Relaxed crystal structures

CsNaNiP2 (Cmcm), relaxed in r2SCAN:
{"group": "Cmcm", "cell": {"a": 6.867, "b": 12.369, "c": 5.626}, "sites": [["Cs", "4c", 0, 0.3949, 0.25], ["Na", "4c", 0, 0.7943, 0.25], ["Ni", "4a", 0, 0, 0], ["P", "8g", 0.1584, 0.1093, 0.25]]}

LiMg4Ni2Sb3 (P3m1), no spin, relaxed in r2SCAN:
{"group": "P3m1", "cell": {"a": 4.46, "c": 11.463}, "sites": [["Sb", "1a", 0, 0, 0], ["Sb", "1c", "2/3", "1/3", 0.3021], ["Sb", "1b", "1/3", "2/3", 0.6753], ["Ni", "1c", "2/3", "1/3", 0.0735], ["Mg", "1b", "1/3", "2/3", 0.1477], ["Mg", "1b", "1/3", "2/3", 0.4059], ["Mg", "1c", "2/3", "1/3", 0.5605], ["Li", "1a", 0, 0, 0.7537], ["Mg", "1c", "2/3", "1/3", 0.855], ["Ni", "1b", "1/3", "2/3", 0.913]]}

Li3Y2Ni2Sb3 (P3m1), relaxed in r2SCAN:
{"group": "P3m1", "cell": {"a": 4.492, "c": 11.408}, "sites": [["Sb", "1a", 0, 0, 0], ["Sb", "1c", "2/3", "1/3", 0.3228], ["Sb", "1b", "1/3", "2/3", 0.6441], ["Y", "1b", "1/3", "2/3", 0.1623], ["Ni", "1a", 0, 0, 0.2453], ["Y", "1a", 0, 0, 0.4812], ["Ni", "1c", "2/3", "1/3", 0.568], ["Li", "1a", 0, 0, 0.7464], ["Li", "1c", "2/3", "1/3", 0.9273], ["Li", "1b", "1/3", "2/3", 0.8843]]}

Li3Y2Ni2Sb3 (Imm2), no spin, relaxed in r2SCAN:
{"group": "Imm2", "cell": {"a": 4.419, "b": 13.773, "c": 6.414}, "sites": [["Sb", "2a", 0, 0, 0], ["Li", "2a", 0, 0, 0.4989], ["Li", "2b", 0, 0.5, 0.2206], ["Li", "2b", 0, 0.5, 0.7607], ["Sb", "4d", 0, 0.3337, -0.0141], ["Y", "4d", 0, 0.3252, 0.4829], ["Ni", "4d", 0, 0.1595, 0.2459]]}

K2NiSb2 (Cmcm), relaxed in r2SCAN:
{"group": "Cmcm", "cell": {"a": 7.176, "b": 14.126, "c": 6.163}, "sites": [["K", "4c", 0, 0.3958, 0.25], ["K", "4c", 0, 0.8014, 0.25], ["Ni", "4a", 0, 0, 0], ["Sb", "8g", 0.1955, 0.1007, 0.25]]}

Ba2NiSi2 (Cmcm), relaxed in r2SCAN:
{"group": "Cmcm", "cell": {"a": 6.77, "b": 13.556, "c": 5.795}, "sites": [["Ba", "4c", 0, 0.4149, 0.25], ["Ba", "4c", 0, 0.7952, 0.25], ["Ni", "4a", 0, 0, 0], ["Si", "8g", 0.1754, 0.1027, 0.25]]}

Na4NiPtP4 (C2/m), relaxed in r2SCAN:
{"group": "C2/m", "cell": {"a": 12.904, "b": 5.785, "c": 5.401, "beta": 91.61}, "sites": [["Na", "4i", 0.4256, 0, 0.249], ["Na", "4i", 0.7921, 0, 0.2571], ["Ni", "2a", 0, 0, 0], ["Pt", "2c", 0, 0, 0.5], ["P", "8j", 0.1192, 0.1882, 0.2311]]}

Na4NiPdP4 (C2/m), relaxed in r2SCAN:
{"group": "C2/m", "cell": {"a": 12.9, "b": 5.814, "c": 5.401, "beta": 92.08}, "sites": [["Na", "4i", 0.4253, 0, 0.2461], ["Na", "4i", 0.7912, 0, 0.2555], ["Ni", "2a", 0, 0, 0], ["Pd", "2c", 0, 0, 0.5], ["P", "8j", 0.1189, 0.1869, 0.232]]}

Mg5NiZnSi3 (P3m1), no spin, relaxed in r2SCAN:
{"group": "P3m1", "cell": {"a": 4.304, "c": 11.63}, "sites": [["Si", "1a", 0, 0, 0], ["Si", "1c", "2/3", "1/3", 0.3565], ["Si", "1b", "1/3", "2/3", 0.679], ["Mg", "1c", "2/3", "1/3", 0.0793], ["Mg", "1a", 0, 0, 0.2276], ["Zn", "1b", "1/3", "2/3", 0.4482], ["Ni", "1a", 0, 0, 0.4266], ["Mg", "1c", "2/3", "1/3", 0.5883], ["Mg", "1a", 0, 0, 0.7541], ["Mg", "1b", "1/3", "2/3", 0.9139]]}

NaLiNiP2 (Cmcm), relaxed in r2SCAN:
{"group": "Cmcm", "cell": {"a": 5.731, "b": 11.258, "c": 5.159}, "sites": [["Na", "4c", 0, 0.3997, 0.25], ["Li", "4c", 0, 0.793, 0.25], ["Ni", "4a", 0, 0, 0], ["P", "8g", 0.19, 0.128, 0.25]]}

KLiNiP2 (Cmcm), relaxed in r2SCAN:
{"group": "Cmcm", "cell": {"a": 6.174, "b": 11.481, "c": 5.34}, "sites": [["K", "4c", 0, 0.3972, 0.25], ["Li", "4c", 0, 0.7924, 0.25], ["Ni", "4a", 0, 0, 0], ["P", "8g", 0.176, 0.1232, 0.25]]}
